Relaxed point defects in Mg3Br2As6S8Al4 (P-3m1)

Each is one defect in a periodic cell, named by the atoms that it adds and removes. Nearby atoms may have rearranged, and its site needn't be the most stable one. Unless it was free, the lattice is the bulk crystal's, which may come from another functional.

P in place of one S atom (Al36As54Br18Mg27PS71, charge -1), relaxed in r2SCAN+rVV10:
207
Lattice="10.9928 0 0 5.4964 9.52 0 0 0 45.0276" pbc="T T T"
Mg 3.664 -0.001 0.004
Mg 1.832 3.172 0.004
Mg 5.496 3.172 0.003
Mg 9.161 3.172 0.004
Mg 3.664 6.346 0.003
Mg 7.328 6.346 0.005
Mg 10.993 6.345 0.004
Mg 5.497 9.519 0.004
Mg 12.825 9.519 0.002
Br 3.662 2.112 1.541
Br 7.327 2.112 1.539
Br 10.992 2.112 1.541
Br 5.494 5.286 1.54
Br 9.159 5.286 1.542
Br 12.824 5.286 1.54
Br 7.327 8.46 1.542
Br 10.991 8.46 1.54
Br 14.655 8.459 1.539
As 1.826 1.047 5.037
As 9.154 1.046 4.974
As 5.493 1.054 4.974
As 3.664 4.219 4.977
As 7.331 4.228 4.962
As 10.999 4.218 4.979
As 5.491 7.396 4.974
As 9.159 7.405 4.976
As 12.821 7.395 4.971
As 7.321 2.112 6.314
As 5.495 5.275 6.315
As 9.158 5.28 6.315
As 12.823 5.281 6.323
As 14.647 8.449 6.322
As 10.991 8.454 6.322
As 3.671 2.111 6.352
As 10.965 2.111 6.353
As 7.32 8.428 6.353
P 1.845 1.072 9.364
S 5.532 1.068 9.592
S 9.146 1.067 9.594
S 7.339 4.241 9.598
S 3.687 4.259 9.593
S 10.99 4.258 9.59
S 5.495 7.392 9.595
S 9.179 7.393 9.591
S 12.833 7.413 9.591
Al 3.597 2.078 10.481
Al 7.338 2.118 10.546
Al 11.08 2.075 10.481
Al 5.499 5.299 10.545
Al 9.177 5.3 10.543
Al 12.832 5.286 10.523
Al 10.99 8.474 10.523
Al 14.67 8.473 10.525
Al 7.334 8.566 10.479
S 3.68 2.125 12.667
S 7.329 2.118 12.708
S 10.978 2.125 12.666
S 5.497 5.289 12.707
S 9.16 5.288 12.705
S 12.825 5.296 12.688
S 7.329 8.447 12.665
S 10.998 8.46 12.688
S 14.65 8.459 12.69
Mg 0.013 0.009 14.008
Mg 3.651 0.009 14.007
Mg 7.328 0.002 14.05
Mg 1.832 3.158 14.007
Mg 5.489 3.17 14.046
Mg 9.168 3.17 14.046
Mg 3.664 6.347 14.05
Mg 10.991 6.347 14.048
Mg 7.329 6.357 14.043
S 1.832 1.059 15.442
S 5.489 1.054 15.45
S 9.168 1.053 15.45
S 3.656 4.228 15.45
S 11.002 4.228 15.449
S 5.496 7.414 15.449
S 9.161 7.415 15.449
S 7.329 4.234 15.453
S 12.824 7.405 15.458
Al 1.824 1.051 17.582
Al 5.484 1.051 17.59
Al 9.152 1.052 17.59
Al 3.654 4.22 17.59
Al 7.318 4.224 17.591
Al 10.983 4.22 17.589
Al 5.49 7.397 17.589
Al 9.147 7.399 17.589
Al 12.816 7.398 17.599
S 3.651 2.105 18.569
S 7.316 2.106 18.565
S 10.985 2.104 18.567
S 5.483 5.28 18.565
S 9.151 5.281 18.563
S 12.814 5.278 18.567
S 7.316 8.458 18.568
S 10.979 8.454 18.567
S 14.65 8.455 18.567
As 1.837 1.06 21.821
As 5.5 1.06 21.82
As 9.165 1.061 21.822
As 3.668 4.233 21.82
As 7.333 4.234 21.82
As 10.997 4.234 21.82
As 5.502 7.407 21.822
As 9.165 7.407 21.82
As 12.828 7.407 21.821
As 3.665 2.115 23.165
As 7.328 2.115 23.165
As 10.994 2.115 23.166
As 5.497 5.287 23.165
As 9.161 5.288 23.165
As 12.825 5.288 23.165
As 7.33 8.462 23.166
As 10.992 8.462 23.165
As 14.657 8.462 23.165
S 1.841 1.066 26.475
S 5.506 1.066 26.475
S 9.171 1.066 26.475
S 3.673 4.24 26.475
S 7.339 4.239 26.475
S 11.003 4.24 26.474
S 5.506 7.413 26.476
S 9.171 7.413 26.474
S 12.835 7.413 26.474
Al 3.672 2.122 27.425
Al 7.337 2.122 27.426
Al 11.001 2.124 27.426
Al 5.505 5.296 27.425
Al 9.17 5.296 27.426
Al 12.833 5.297 27.426
Al 7.338 8.469 27.426
Al 11.001 8.469 27.426
Al 14.665 8.469 27.426
S 3.665 2.115 29.583
S 7.329 2.115 29.583
S 10.994 2.116 29.584
S 5.497 5.289 29.583
S 9.161 5.289 29.583
S 12.826 5.289 29.584
S 7.33 8.462 29.584
S 10.993 8.462 29.584
S 14.658 8.462 29.584
Mg 0.001 0 30.959
Mg 3.665 0 30.959
Mg 7.329 0 30.959
Mg 1.833 3.173 30.959
Mg 5.497 3.173 30.959
Mg 9.161 3.173 30.959
Mg 3.665 6.347 30.959
Mg 7.33 6.346 30.959
Mg 10.994 6.347 30.959
S 1.834 1.058 32.346
S 5.498 1.058 32.346
S 9.162 1.058 32.346
S 3.665 4.232 32.346
S 7.33 4.232 32.346
S 10.994 4.231 32.346
S 5.498 7.405 32.346
S 9.162 7.405 32.346
S 12.826 7.405 32.346
Al 5.49 1.05 34.498
Al 1.824 1.051 34.498
Al 9.153 1.051 34.498
Al 3.657 4.225 34.498
Al 7.322 4.225 34.498
Al 10.986 4.223 34.499
Al 5.489 7.397 34.498
Al 9.153 7.398 34.499
Al 12.819 7.398 34.499
S 3.656 2.108 35.455
S 7.32 2.108 35.457
S 10.983 2.106 35.457
S 5.488 5.28 35.458
S 9.153 5.281 35.457
S 12.816 5.281 35.457
S 7.319 8.454 35.457
S 10.984 8.453 35.457
S 14.65 8.454 35.458
As 1.832 1.063 38.751
As 5.496 1.063 38.752
As 9.161 1.063 38.751
As 3.664 4.236 38.752
As 7.328 4.237 38.752
As 10.993 4.236 38.752
As 5.497 7.41 38.751
As 9.16 7.41 38.752
As 12.825 7.41 38.752
As 3.659 2.118 40.101
As 7.325 2.117 40.101
As 10.989 2.117 40.101
As 5.492 5.291 40.101
As 9.157 5.291 40.101
As 12.82 5.291 40.101
As 7.324 8.465 40.101
As 10.988 8.464 40.101
As 14.653 8.464 40.101
Br 1.834 1.059 43.457
Br 5.498 1.059 43.457
Br 9.163 1.059 43.457
Br 3.667 4.232 43.457
Br 7.331 4.232 43.458
Br 10.995 4.232 43.458
Br 5.499 7.406 43.457
Br 9.163 7.406 43.458
Br 12.827 7.405 43.456

P in place of one S atom (Al36As54Br18Mg27PS71, charge +1), loosely relaxed in r2SCAN+rVV10:
207
Lattice="10.9928 0 0 5.4964 9.52 0 0 0 45.0276" pbc="T T T"
Mg -0.001 0 0.034
Mg 3.659 0.004 0.037
Mg 7.331 0.003 0.038
Mg 1.836 3.174 0.034
Mg 5.496 3.181 0.033
Mg 9.155 3.174 0.035
Mg 3.663 6.346 0.035
Mg 7.327 6.345 0.035
Mg 10.992 6.353 0.033
Br 3.67 2.116 1.6
Br 7.316 2.113 1.602
Br 10.99 2.118 1.594
Br 5.491 5.285 1.603
Br 9.162 5.29 1.597
Br 12.818 5.287 1.598
Br 7.322 8.457 1.6
Br 10.988 8.467 1.601
Br 14.658 8.458 1.602
As 7.323 4.226 5.038
As 12.817 7.395 5.026
As 1.821 1.048 5.075
As 5.483 1.049 5.078
As 9.155 1.051 5.07
As 3.652 4.215 5.08
As 10.984 4.224 5.072
As 5.492 7.394 5.069
As 9.154 7.39 5.069
As 3.632 2.089 6.416
As 7.318 2.117 6.39
As 10.992 2.097 6.411
As 5.494 5.27 6.394
As 9.141 5.271 6.404
As 12.81 5.296 6.39
As 10.993 8.438 6.386
As 14.637 8.443 6.378
As 7.319 8.462 6.408
P 1.846 1.072 9.337
S 5.537 1.066 9.546
S 9.142 1.065 9.547
S 3.689 4.266 9.546
S 10.992 4.264 9.547
S 5.491 7.39 9.548
S 9.187 7.392 9.548
S 12.836 7.413 9.545
S 7.339 4.239 9.573
Al 3.625 2.095 10.43
Al 11.054 2.092 10.432
Al 7.337 8.534 10.43
Al 7.339 2.115 10.513
Al 5.499 5.301 10.512
Al 9.178 5.301 10.51
Al 12.834 5.292 10.487
Al 10.999 8.473 10.487
Al 14.668 8.472 10.488
S 3.674 2.121 12.612
S 10.981 2.121 12.613
S 12.823 5.292 12.646
S 7.328 8.448 12.611
S 10.997 8.457 12.645
S 14.652 8.458 12.647
S 7.327 2.115 12.668
S 5.496 5.286 12.667
S 9.158 5.286 12.665
Mg 0.012 0.006 13.987
Mg 3.654 0.007 13.985
Mg 1.832 3.162 13.987
Mg 5.491 3.171 14.029
Mg 9.166 3.17 14.029
Mg 10.992 6.347 14.028
Mg 14.656 6.348 14.028
Mg 7.327 6.354 14.026
Mg 12.826 9.519 14.027
S 1.833 1.061 15.392
S 5.489 1.055 15.405
S 9.168 1.055 15.406
S 3.656 4.23 15.405
S 7.33 4.235 15.416
S 11 4.228 15.406
S 5.496 7.416 15.405
S 9.159 7.417 15.404
S 12.824 7.407 15.416
Al 1.828 1.054 17.545
Al 5.489 1.051 17.557
Al 9.153 1.054 17.558
Al 3.656 4.227 17.558
Al 7.324 4.227 17.566
Al 10.986 4.223 17.558
Al 5.49 7.398 17.557
Al 9.152 7.402 17.557
Al 12.82 7.401 17.569
S 3.656 2.109 18.517
S 7.318 2.108 18.521
S 10.988 2.105 18.517
S 5.487 5.282 18.521
S 9.157 5.286 18.521
S 12.815 5.281 18.523
S 7.318 8.46 18.517
S 10.983 8.455 18.523
S 14.653 8.459 18.523
As 1.834 1.058 21.838
As 5.498 1.058 21.837
As 9.163 1.058 21.839
As 3.667 4.23 21.838
As 7.33 4.231 21.837
As 10.995 4.231 21.838
As 5.499 7.405 21.839
As 9.163 7.404 21.838
As 12.826 7.404 21.839
As 3.663 2.112 23.18
As 7.326 2.113 23.179
As 10.991 2.113 23.18
As 5.495 5.285 23.179
As 9.158 5.285 23.179
As 12.824 5.285 23.179
As 7.328 8.46 23.18
As 10.99 8.459 23.179
As 14.655 8.459 23.179
S 1.841 1.066 26.468
S 5.507 1.065 26.467
S 9.171 1.065 26.467
S 3.673 4.239 26.468
S 7.339 4.239 26.468
S 11.003 4.239 26.466
S 5.506 7.413 26.468
S 9.171 7.412 26.466
S 12.835 7.412 26.466
Al 3.673 2.122 27.428
Al 7.337 2.122 27.429
Al 11.001 2.123 27.429
Al 5.505 5.295 27.428
Al 9.17 5.296 27.429
Al 12.833 5.296 27.429
Al 7.338 8.468 27.429
Al 11.001 8.468 27.429
Al 14.665 8.469 27.429
S 3.664 2.115 29.58
S 7.329 2.115 29.58
S 10.993 2.115 29.58
S 5.497 5.288 29.58
S 9.161 5.288 29.58
S 12.825 5.288 29.581
S 7.329 8.461 29.58
S 10.993 8.461 29.581
S 14.657 8.461 29.581
Mg 0 -0.001 30.961
Mg 3.664 -0.001 30.962
Mg 7.328 -0.001 30.962
Mg 1.832 3.172 30.962
Mg 5.496 3.172 30.962
Mg 9.16 3.173 30.961
Mg 3.664 6.346 30.962
Mg 7.328 6.346 30.961
Mg 10.993 6.346 30.962
S 1.832 1.057 32.34
S 5.496 1.057 32.34
S 9.16 1.057 32.34
S 3.664 4.23 32.34
S 7.328 4.231 32.34
S 10.992 4.23 32.341
S 5.496 7.404 32.34
S 9.16 7.404 32.34
S 12.825 7.404 32.341
Al 1.823 1.05 34.491
Al 5.489 1.049 34.491
Al 9.151 1.049 34.491
Al 3.655 4.224 34.491
Al 7.32 4.223 34.492
Al 10.984 4.222 34.492
Al 5.487 7.395 34.491
Al 9.151 7.397 34.492
Al 12.818 7.398 34.492
S 3.655 2.107 35.449
S 7.318 2.107 35.451
S 10.982 2.105 35.451
S 5.486 5.279 35.451
S 9.151 5.28 35.451
S 12.814 5.28 35.451
S 7.317 8.453 35.451
S 10.983 8.452 35.451
S 14.648 8.453 35.452
As 1.839 1.067 38.733
As 5.503 1.069 38.734
As 9.168 1.067 38.733
As 3.671 4.241 38.733
As 7.337 4.242 38.734
As 11 4.241 38.733
As 5.504 7.415 38.733
As 9.168 7.415 38.734
As 12.833 7.415 38.733
As 3.667 2.123 40.077
As 7.332 2.123 40.076
As 10.996 2.122 40.077
As 5.5 5.296 40.076
As 9.165 5.297 40.077
As 12.828 5.297 40.076
As 7.331 8.469 40.077
As 10.997 8.47 40.077
As 14.661 8.469 40.077
Br 1.831 1.062 43.504
Br 5.498 1.064 43.515
Br 9.164 1.062 43.506
Br 3.666 4.235 43.505
Br 7.33 4.234 43.504
Br 10.994 4.23 43.511
Br 5.498 7.405 43.507
Br 9.158 7.411 43.507
Br 12.829 7.411 43.507

P in place of one S atom (Al36As54Br18Mg27PS71, atomic moments summing to 0.6 μB), relaxed in r2SCAN+rVV10:
207
Lattice="10.9928 0 0 5.4964 9.52 0 0 0 45.0276" pbc="T T T"
Mg -0.001 -0.001 0.048
Mg 3.662 0 0.047
Mg 7.326 0 0.047
Mg 1.831 3.172 0.047
Mg 5.494 3.172 0.046
Mg 9.158 3.173 0.047
Mg 3.662 6.345 0.047
Mg 7.327 6.345 0.047
Mg 10.991 6.346 0.047
Br 3.66 2.113 1.611
Br 7.324 2.112 1.611
Br 10.989 2.114 1.61
Br 5.492 5.286 1.61
Br 9.158 5.287 1.61
Br 12.821 5.285 1.611
Br 7.326 8.459 1.611
Br 10.988 8.46 1.611
Br 14.653 8.46 1.611
As 12.814 7.395 5.041
As 1.82 1.049 5.08
As 5.48 1.048 5.082
As 9.149 1.05 5.076
As 3.648 4.217 5.083
As 7.318 4.224 5.054
As 10.982 4.223 5.081
As 5.487 7.393 5.074
As 9.151 7.393 5.079
As 3.632 2.092 6.431
As 7.312 2.112 6.41
As 10.988 2.094 6.426
As 5.486 5.272 6.412
As 9.139 5.272 6.421
As 12.808 5.293 6.412
As 10.99 8.441 6.408
As 14.635 8.444 6.4
As 7.312 8.462 6.424
P 1.846 1.069 9.352
S 5.537 1.064 9.534
S 9.145 1.063 9.535
S 3.689 4.267 9.533
S 10.991 4.265 9.531
S 5.491 7.391 9.534
S 9.189 7.39 9.531
S 12.835 7.411 9.536
S 7.339 4.239 9.566
Al 3.629 2.097 10.427
Al 11.052 2.095 10.431
Al 7.339 8.527 10.429
Al 7.34 2.112 10.504
Al 5.499 5.304 10.503
Al 9.18 5.302 10.501
Al 12.833 5.288 10.479
Al 10.997 8.471 10.479
Al 14.669 8.47 10.481
S 3.672 2.118 12.605
S 10.979 2.119 12.608
S 12.821 5.29 12.636
S 7.327 8.445 12.607
S 10.995 8.455 12.636
S 14.65 8.456 12.638
S 7.325 2.112 12.657
S 5.494 5.284 12.656
S 9.156 5.283 12.655
Mg 0.012 0.005 13.981
Mg 3.654 0.004 13.979
Mg 1.831 3.16 13.981
Mg 5.491 3.17 14.021
Mg 9.165 3.168 14.02
Mg 10.991 6.344 14.018
Mg 14.655 6.346 14.019
Mg 7.326 6.352 14.019
Mg 12.824 9.517 14.019
S 1.834 1.059 15.385
S 5.49 1.054 15.395
S 9.168 1.052 15.396
S 3.657 4.228 15.395
S 7.33 4.232 15.405
S 11 4.226 15.396
S 5.495 7.413 15.396
S 9.16 7.414 15.395
S 12.824 7.404 15.405
Al 5.488 1.049 17.547
Al 1.83 1.052 17.538
Al 9.153 1.051 17.548
Al 3.656 4.224 17.548
Al 10.988 4.222 17.548
Al 5.49 7.397 17.547
Al 9.153 7.402 17.547
Al 7.323 4.225 17.555
Al 12.82 7.399 17.558
S 3.657 2.108 18.51
S 7.318 2.106 18.51
S 10.988 2.104 18.505
S 5.486 5.281 18.511
S 9.157 5.285 18.509
S 12.817 5.28 18.513
S 7.319 8.458 18.507
S 10.984 8.454 18.514
S 14.653 8.456 18.514
As 1.84 1.063 21.819
As 5.504 1.065 21.819
As 9.17 1.064 21.82
As 3.672 4.236 21.819
As 7.338 4.238 21.819
As 11.001 4.237 21.819
As 5.506 7.411 21.82
As 9.168 7.41 21.819
As 12.833 7.41 21.819
As 3.668 2.118 23.163
As 7.333 2.119 23.162
As 10.998 2.119 23.164
As 5.501 5.292 23.162
As 9.165 5.292 23.163
As 12.829 5.292 23.163
As 7.334 8.465 23.164
As 10.997 8.465 23.162
As 14.661 8.465 23.162
S 1.844 1.064 26.477
S 5.509 1.063 26.478
S 9.173 1.064 26.477
S 3.676 4.237 26.478
S 7.341 4.238 26.478
S 11.006 4.237 26.476
S 5.509 7.411 26.478
S 9.174 7.411 26.476
S 12.838 7.411 26.476
Al 3.676 2.12 27.432
Al 7.34 2.121 27.432
Al 11.003 2.121 27.432
Al 5.507 5.294 27.432
Al 9.173 5.294 27.431
Al 12.836 5.295 27.432
Al 7.34 8.467 27.432
Al 11.004 8.467 27.432
Al 14.668 8.467 27.432
S 3.665 2.113 29.586
S 7.33 2.113 29.587
S 10.994 2.113 29.587
S 5.497 5.286 29.586
S 9.162 5.286 29.586
S 12.826 5.286 29.587
S 7.33 8.46 29.587
S 10.994 8.46 29.587
S 14.658 8.459 29.587
Mg 1.833 3.171 30.963
Mg 5.497 3.171 30.963
Mg 9.162 3.171 30.963
Mg 3.665 6.344 30.963
Mg 7.33 6.344 30.962
Mg 10.994 6.344 30.963
Mg 5.497 9.517 30.962
Mg 9.161 9.517 30.963
Mg 12.826 9.517 30.963
S 1.833 1.056 32.346
S 5.497 1.055 32.345
S 9.161 1.056 32.345
S 3.665 4.228 32.345
S 7.33 4.229 32.345
S 10.994 4.228 32.346
S 5.497 7.402 32.345
S 9.161 7.402 32.346
S 12.826 7.402 32.346
Al 1.823 1.048 34.496
Al 5.489 1.047 34.496
Al 9.151 1.048 34.496
Al 3.655 4.222 34.496
Al 7.32 4.222 34.496
Al 10.984 4.221 34.497
Al 5.488 7.394 34.496
Al 9.151 7.395 34.497
Al 12.818 7.396 34.497
S 3.655 2.105 35.453
S 7.318 2.105 35.455
S 10.982 2.104 35.455
S 5.486 5.278 35.455
S 9.151 5.278 35.455
S 12.814 5.279 35.455
S 7.317 8.452 35.455
S 10.983 8.45 35.455
S 14.648 8.452 35.456
As 1.835 1.073 38.737
As 5.499 1.074 38.738
As 9.164 1.073 38.737
As 3.667 4.247 38.738
As 7.331 4.247 38.738
As 10.996 4.246 38.738
As 5.499 7.42 38.736
As 9.164 7.421 38.738
As 12.828 7.42 38.737
As 3.663 2.129 40.087
As 7.327 2.128 40.086
As 10.992 2.127 40.087
As 5.495 5.302 40.087
As 9.16 5.302 40.087
As 12.824 5.302 40.087
As 7.326 8.474 40.087
As 10.992 8.475 40.087
As 14.656 8.475 40.087
Br 1.832 1.059 43.517
Br 5.497 1.059 43.516
Br 9.161 1.059 43.519
Br 3.665 4.232 43.516
Br 7.328 4.232 43.516
Br 10.993 4.232 43.517
Br 5.497 7.405 43.518
Br 9.16 7.406 43.517
Br 12.826 7.406 43.518
